Relaxed structures: amorphous Si63Ca37 oxynitride with 45% N

A learned potential made each cell by melting and quenching, and DFT then relaxed it at 0 K.

A cell of the glass, with its volume free (Ca16N26O31Si27), relaxed in r2SCAN+rVV10:
100
Lattice="10.9403 0 0 0 10.9403 0 0 0 10.9403" pbc="T T T"
N 4.912 7.594 0.101
O 7.217 3.474 0.182
Si 10.226 1.277 0.391
N 7.442 6.21 0.476
Si 10.811 4.25 0.566
Si 1.155 9.732 0.739
O 0.206 2.607 0.965
N 0.994 5.416 0.975
Si 3.614 8.351 0.976
Si 6.012 10.098 1.021
Si 7.762 4.73 1.117
Si 6.354 7.336 1.079
Ca 2.714 3.664 1.175
O 9.385 4.527 1.326
O 3.592 1.46 1.442
Ca 5.537 2.568 1.392
N 7.037 8.848 1.486
O 9.4 0.463 1.588
O 6.679 0.572 1.721
N 4.388 9.829 1.668
N 0.467 8.412 1.858
N 2.91 7.195 1.968
Si 1.301 6.726 2.063
O 4.505 4.401 2.231
N 1.716 10.636 2.164
Si 3.413 0.14 2.394
Ca 9.176 8.857 2.483
Si 8.088 0.694 2.562
O 5.771 6.8 2.6
N 7.145 4.48 2.734
O 8.322 2.195 3.056
Si 5.61 5.218 3.066
Si 1.104 9.415 3.171
O 1.978 3.479 3.452
N 0.848 6.238 3.621
Ca 9.226 5.536 3.663
O 8.099 10.539 3.715
Si 7.358 3.179 3.945
Ca 1.086 1.388 4.019
Ca 6.62 8.782 4.033
N 3.506 0.354 4.061
O 10.843 9.891 4.14
O 5.917 2.547 4.194
Ca 3.499 6.833 4.205
Si 1.282 4.722 4.254
O 2.173 8.851 4.304
N 8.776 7.606 4.514
O 5.209 5.257 4.641
O 10.726 4.173 4.681
O 4.624 8.68 4.745
Ca 3.842 3.056 4.943
Si 3.517 9.829 4.9
N 8.215 3.787 5.257
Ca 0.252 7.813 5.292
O 2.271 5.05 5.516
N 10.332 1.684 5.641
Si 9.747 3.293 5.724
Ca 9.294 10.571 5.701
Si 8.298 7.692 6.146
N 2.096 1.809 6.389
O 7.644 9.18 6.434
N 3.231 10.045 6.542
Ca 6.474 4.705 6.552
Si 0.507 2.091 6.916
O 7.507 6.501 6.877
O 9.771 7.559 7.011
N 10.563 3.668 7.234
Si 2.829 0.594 7.305
Ca 1.222 5.358 7.449
O 4.674 3.692 7.637
N 1.35 7.934 7.637
Si 2.617 9.056 7.849
O 4.162 1.128 8.166
Si 10.67 8.332 8.193
N 10.2 9.955 8.169
N 0.219 1.673 8.538
O 3.921 8.284 8.554
Ca 7.16 10.215 8.602
N 2.019 10.597 8.554
Si 5.055 2.401 8.732
N 6.628 1.874 8.832
O 8.487 3.872 8.79
Si 10.084 3.067 8.882
O 5.217 5.896 8.906
Si 0.361 0.021 8.979
Si 4.168 4.612 9.035
O 2.696 5.234 9.025
O 6.636 8.096 9.03
Ca 8.261 6.453 9.121
Si 5.174 7.528 9.344
O 10.392 7.416 9.51
Si 7.747 2.706 9.733
O 10.809 4.218 9.865
N 4.378 3.263 10.078
Ca 1.599 6.891 10.103
N 9.219 1.965 10.154
Ca 3.61 0.148 10.316
O 5.796 10.53 10.424
N 0.277 10.91 10.744
N 2.421 9.026 10.848

A cell of the glass, with its volume free (Ca16N26O31Si27), relaxed in r2SCAN+rVV10:
100
Lattice="10.8653 0 0 0 10.8653 0 0 0 10.8653" pbc="T T T"
O 10.794 7.083 0.083
O 7.507 7.716 0.2
O 9.61 0.404 0.325
N 3.124 3.097 0.277
O 8.946 5.279 0.467
Si 6.186 8.573 0.573
Si 4.628 3.852 0.727
N 0.59 4.522 0.836
N 4.749 7.617 0.791
N 1.972 8.755 0.864
Si 2.47 10.501 0.879
O 1.393 0.663 1.445
Si 2.203 4.07 1.393
N 3.701 5.027 1.649
Si 3.417 8.379 1.667
O 7.652 0.79 1.807
Si 9.346 1.031 1.779
O 5.216 2.658 1.814
Ca 7.471 3.842 1.794
N 9.665 2.656 2.044
O 6.527 9.216 2.069
O 3.589 9.975 2.103
Si 4.604 6.385 2.195
Ca 8.423 6.857 2.232
Si 10.725 3.947 2.456
Si 6.873 10.619 2.798
N 1.513 3.576 2.911
N 6.111 6.059 2.921
N 3.423 7.396 3.038
O 9.643 8.472 3.017
O 9.945 0.182 3.084
O 5.47 0.474 3.085
Si 5.392 2.109 3.338
Ca 1.588 1.336 3.515
N 9.832 5.003 3.541
Ca 1.044 8.36 3.645
O 6.764 2.746 3.821
Si 9.277 9.762 3.886
N 7.662 10.266 4.215
O 4.09 2.112 4.322
Ca 2.424 5.26 4.3
Ca 4.418 9.437 4.334
Si 5.835 6.034 4.611
O 2.255 9.973 4.722
Ca 8.577 3.192 4.96
O 0.724 6.624 5.044
Si 10.202 5.722 5.093
N 4.436 5.4 5.19
O 5.922 7.659 5.232
O 7.052 5.175 5.384
N 9.946 9.567 5.44
N 0.559 1.01 5.683
N 8.951 6.822 5.781
Si 4.456 1.6 5.924
Si 7.254 10.791 5.874
N 5.66 0.404 6.007
Si 1.878 10.824 6.083
Si 10.048 0.263 6.224
N 8.5 1.122 6.303
N 10.373 4.53 6.353
Si 9.155 8.393 6.5
N 3.093 0.959 6.616
O 4.824 3.064 6.588
Si 4.123 4.617 6.625
O 2.484 4.589 6.688
Si 7.809 5.852 6.673
Si 6.218 8.185 6.791
N 7.558 9.272 6.763
Ca 1.297 2.723 7.148
O 1.517 9.742 7.314
Ca 0.983 6.369 7.454
O 6.891 6.905 7.577
O 4.856 8.519 7.571
N 8.057 4.681 7.841
Si 9.669 4.222 7.905
N 10.115 8.157 7.866
N 9.996 0.005 7.974
O 4.74 5.164 8.019
Si 8.883 1.36 8.097
Si 0.149 9.531 8.221
Ca 4.321 10.579 8.29
N 9.872 2.659 8.445
Ca 6.111 3.321 8.492
O 7.567 1.12 9.01
O 1.807 2.014 9.133
O 10.514 5.174 9.096
O 4.602 1.919 9.196
Ca 4.207 6.921 9.185
O 2.031 7.26 9.34
Ca 7.403 5.852 9.806
O 0.495 9.435 9.805
Ca 8.507 9.767 9.788
Si 3.153 1.812 9.971
O 6.132 9.74 10.326
Si 1.138 8.062 10.427
N 3.386 0.197 10.487
Ca 0.128 2.068 10.529
Si 10.446 5.489 10.735
Ca 5.906 1.024 10.834
N 6.004 4.248 10.75

A cell of the glass, with its volume free (Ca16N26O31Si27), relaxed in r2SCAN+rVV10:
100
Lattice="10.9022 0 0 0 10.9022 0 0 0 10.9022" pbc="T T T"
O 9.178 6.402 0.026
N 6.034 4.536 0.119
N 3.365 6.969 0.329
N 7.747 10.623 0.309
Si 6.051 2.878 0.483
Si 0.201 10.08 0.609
Si 4.802 7.843 0.705
N 7.779 2.438 0.923
N 1.65 9.174 0.86
O 9.804 9.245 1.09
Si 0.525 3.31 1.239
O 0.034 4.918 1.203
N 6.307 6.999 1.224
N 2.196 3.189 1.388
Si 6.55 5.307 1.526
Si 9.573 5.813 1.546
N 4.918 2.436 1.621
Ca 5.658 0.016 1.729
O 3.294 0.492 1.723
Ca 3.651 5.091 1.651
Si 8.522 10.138 1.731
N 0.654 0.295 1.816
N 8.258 4.802 1.922
Si 3.356 2.153 2.125
Si 2.109 10.333 2.051
Si 8.598 3.068 2.309
N 4.768 8.668 2.306
N 10.381 2.718 2.48
N 7.506 9.196 2.607
O 9.721 6.9 2.687
Si 6.41 7.994 2.679
N 9.09 0.357 2.926
O 5.665 4.921 2.878
Si 10.664 1.043 3.064
O 3.114 6.78 3.312
Ca 0.887 7.363 3.263
N 2.291 9.505 3.522
Si 3.622 8.345 3.576
O 3.249 2.399 3.717
O 6.366 0.666 3.805
N 7.99 2.781 3.858
Si 7.932 1.07 4.049
O 6.687 7.144 4.023
Ca 5.493 2.809 4.111
Ca 8.008 5.244 4.304
N 0.686 0.813 4.513
Ca 1.398 3.456 4.504
O 0.559 5.558 4.539
Ca 8.828 8.501 4.478
Si 1.175 10.095 4.776
Ca 4.785 6.07 4.894
O 0.096 8.896 4.901
N 4.228 8.365 5.135
O 8.33 0.501 5.504
O 6.385 4.621 5.664
O 4.216 0.174 5.861
O 3.153 3.844 6.001
Si 10.783 5.77 5.974
N 9.242 6.383 5.997
Ca 6.417 10.254 5.979
Si 3.746 9.574 6.162
O 2.042 9.884 6.258
O 7.913 8.664 6.543
Ca 2.538 1.408 6.569
O 0.192 4.246 6.731
Ca 8.26 1.938 7.169
Si 6.538 4.943 7.237
O 0.893 6.492 7.161
Si 8.443 7.304 7.211
Si 3.651 3.966 7.544
O 6.363 0.822 7.636
O 4.91 5.089 7.618
O 4.546 9.135 7.566
O 7.056 6.445 7.686
Ca 0.636 8.776 7.832
O 7.426 3.862 7.981
Si 0.95 5.01 8.023
N 4.116 2.493 8.154
O 0.862 1.626 8.379
N 2.454 4.629 8.601
N 9.381 7.68 8.608
Si 5.272 1.383 8.674
Ca 4.111 6.65 8.96
O 10.611 5.168 9.135
Si 4.13 9.494 9.144
N 2.619 8.709 9.164
O 4.148 0.226 9.258
N 8.999 1.666 9.354
Si 10.642 1.432 9.531
Si 10.203 6.691 9.659
Ca 2.517 2.443 9.873
Ca 8.362 4.087 9.947
N 6.216 1.809 10.046
O 0.033 10.752 10.045
O 0.685 7.328 10.206
N 5.234 8.732 10.215
Ca 7.624 8.442 10.288
Si 7.812 1.237 10.519
Si 2.146 8.01 10.622
O 0.219 2.575 10.683

A cell of the glass, with its volume free (Ca16N26O33Si28), relaxed in r2SCAN+rVV10:
103
Lattice="11.0706 0 0 0 11.0706 0 0 0 11.0706" pbc="T T T"
N 8.075 10.388 0.065
N 2.709 6.347 0.185
Si 1.442 5.113 0.364
Si 3.982 5.081 0.434
Ca 2.678 10.498 0.364
Ca 9.871 3.815 0.585
N 2.762 3.895 0.615
O 10.503 8.552 0.56
O 1.328 1.48 0.746
Si 2.824 2.218 0.869
O 7.18 5.94 0.882
O 6.125 2.481 1.113
N 5.626 10.846 1.108
N 3.797 8.731 1.327
Si 5.408 9.135 1.263
O 10.055 0.11 1.446
O 0.459 5.24 1.627
Si 3.308 7.149 1.632
N 4.673 6.018 1.716
Si 10.753 9.518 1.81
Si 5.303 1.288 1.882
Si 0.522 0.856 2.061
Si 6.255 6.559 2.132
N 3.659 1.567 2.169
N 6.54 8.25 2.153
N 1.128 10.305 2.203
O 9.028 3.82 2.619
Ca 7.733 10.781 2.695
N 0.16 2.128 2.986
O 2.448 7.165 2.957
Ca 6.851 3.5 3.099
O 9.841 9.01 3.1
O 6.072 1.166 3.324
Si 10.031 3.039 3.6
O 6.653 5.89 3.553
Ca 2.738 9.362 3.722
Ca 0.841 6.045 3.834
O 8.933 2.095 4.495
Ca 7.362 7.958 4.466
Ca 4.224 1.638 4.623
Si 10.394 9.091 4.724
O 10.659 4.112 4.764
N 0.892 8.43 4.834
O 7.595 10.256 4.819
O 5.551 3.419 4.941
O 2.327 0.352 5.049
N 10.545 10.791 4.999
Ca 4.878 5.489 5.17
O 5.234 8.293 5.154
O 2.615 5.74 5.545
Si 9.639 1.045 5.593
N 9.414 8.116 5.644
Si 0.917 0.302 5.803
N 0.06 1.82 6.208
Si 10.795 3.534 6.32
Si 1.442 8.547 6.385
Si 7.509 10.714 6.362
Ca 7.14 2.892 6.467
O 5.968 0.354 6.605
Si 4.674 8.452 6.625
N 3.084 8.955 6.666
N 8.557 0.861 6.847
O 7.575 6.789 6.817
Si 2.003 5.708 7.016
O 9.363 3.625 7.113
Si 8.673 8.073 7.115
N 0.716 4.57 7.249
N 1.008 10.179 7.197
O 7.706 9.388 7.328
O 4.93 7.003 7.377
O 1.277 7.204 7.388
N 5.928 4.695 7.616
Si 6.398 6.3 7.85
O 5.19 9.366 7.917
Si 2.6 10.091 7.913
N 3.592 0.393 8.052
Si 5.268 11.013 8.053
N 2.965 5.028 8.337
Ca 10.461 1.418 8.507
Ca 9.663 5.372 8.526
O 9.465 7.718 8.505
O 4.462 2.76 8.582
Si 4.581 4.39 8.602
N 1.67 2.391 8.782
Si 1.476 4.045 8.785
Si 3.192 1.782 8.983
N 6.147 0.444 9.35
N 6.804 6.784 9.395
Ca 0.207 8.75 9.413
O 2.493 9.359 9.39
Ca 4.229 7.747 9.639
O 10.565 10.788 9.914
N 0.52 4.745 10.03
Ca 6.84 2.504 10.123
O 8.058 4.446 10.109
N 5.155 4.775 10.277
Si 6.802 5.46 10.403
O 3.493 1.455 10.584
O 9.172 1.831 10.559
O 5.883 8.989 10.673
Si 6.488 10.577 10.659
Si 9.416 0.256 10.91
Ca 8.204 8.089 10.865

A cell of the glass, with its volume free (Ca16N26O31Si27), relaxed in r2SCAN+rVV10:
100
Lattice="10.8204 0 0 0 10.8204 0 0 0 10.8204" pbc="T T T"
Ca 1.525 8.611 0.043
Ca 7.331 0.047 0.468
Si 9.191 2.399 0.614
Ca 4.753 7.99 0.638
Si 3.793 0.733 0.826
N 5.463 1.271 0.85
N 0.143 6.533 0.907
Ca 3.699 4.811 1.081
O 10.497 1.369 1.182
Si 6.286 2.794 1.217
Ca 8.55 7.537 1.219
Si 10.291 10.538 1.256
O 2.734 7.144 1.399
O 3.824 10.021 1.361
O 2.769 1.659 1.665
N 7.884 2.439 1.677
O 8.823 10.293 2.031
Si 1.395 6.441 2.06
N 0.637 9.768 2.177
O 6.574 8.617 2.317
N 5.582 3.74 2.395
O 7.83 5.66 2.376
N 1.969 4.966 2.623
Si 6.413 5.091 2.896
O 5.38 6.394 2.857
Ca 1.841 0.715 3.387
O 0.693 7.236 3.417
Ca 5.128 10.402 3.366
O 0.498 2.746 3.497
Si 6.119 7.714 3.578
Si 0.345 8.904 3.632
Si 8.729 10.387 3.719
Si 1.616 3.934 3.833
O 9.494 1.022 4.005
Ca 7.34 2.488 3.976
O 7.25 0.015 4.28
O 2.853 2.861 4.253
N 9.583 9.066 4.291
O 6.524 4.726 4.573
O 7.335 7.131 4.642
N 5.02 8.476 4.555
Si 10.309 2.245 4.683
Ca 9.814 5.914 4.684
O 3.537 0.074 4.898
N 1.411 9.237 4.896
N 9.292 3.472 5.128
O 1.122 4.691 5.18
Ca 2.139 6.807 5.318
Si 6.816 5.929 5.63
Si 3.499 3.057 5.705
O 0.431 1.457 5.787
O 3.837 4.639 5.841
Si 2.657 9.86 5.772
O 4.874 2.28 6.015
Si 5.03 8.257 6.201
O 7.202 2.636 6.462
Si 8.509 3.669 6.577
O 8.026 5.298 6.554
O 0.04 6.598 6.595
N 5.562 6.594 6.588
Ca 10.509 9.424 6.592
N 3.399 8.584 6.739
Ca 7.217 0.096 6.781
O 2.462 2.642 6.92
O 2.082 10.801 7.085
Si 1.325 1.444 7.193
Si 4.421 5.426 7.184
O 5.958 9.17 7.19
Si 5.784 2.673 7.35
Ca 1.169 4.563 7.604
N 3.055 6.094 7.827
N 9.191 3.255 8.044
N 5.431 4.251 7.975
N 9.158 10.807 8.007
Si 10.602 7.113 8.166
N 9.284 8.145 8.202
Si 2.769 7.71 8.255
N 5.781 1.405 8.435
Ca 4.155 10.37 8.365
N 0.499 1.773 8.569
Ca 7.042 7.474 8.596
N 1.156 8.016 8.583
Si 9.604 1.521 8.688
N 10.39 5.629 9.097
Si 8.995 9.489 9.236
Si 9.184 4.402 9.318
O 7.677 5.091 9.451
O 3.617 8.447 9.474
Si 6.048 4.745 9.558
Si 5.099 1.847 9.937
N 3.532 1.139 9.988
N 8.714 1.53 10.103
O 5.435 6.117 10.134
N 7.627 8.995 10.145
N 5.683 3.397 10.485
O 1.75 4.527 10.459
O 10.201 9.813 10.576
Ca 1.445 2.292 10.653
Si 0.276 5.218 10.679
N 9.913 3.873 10.813
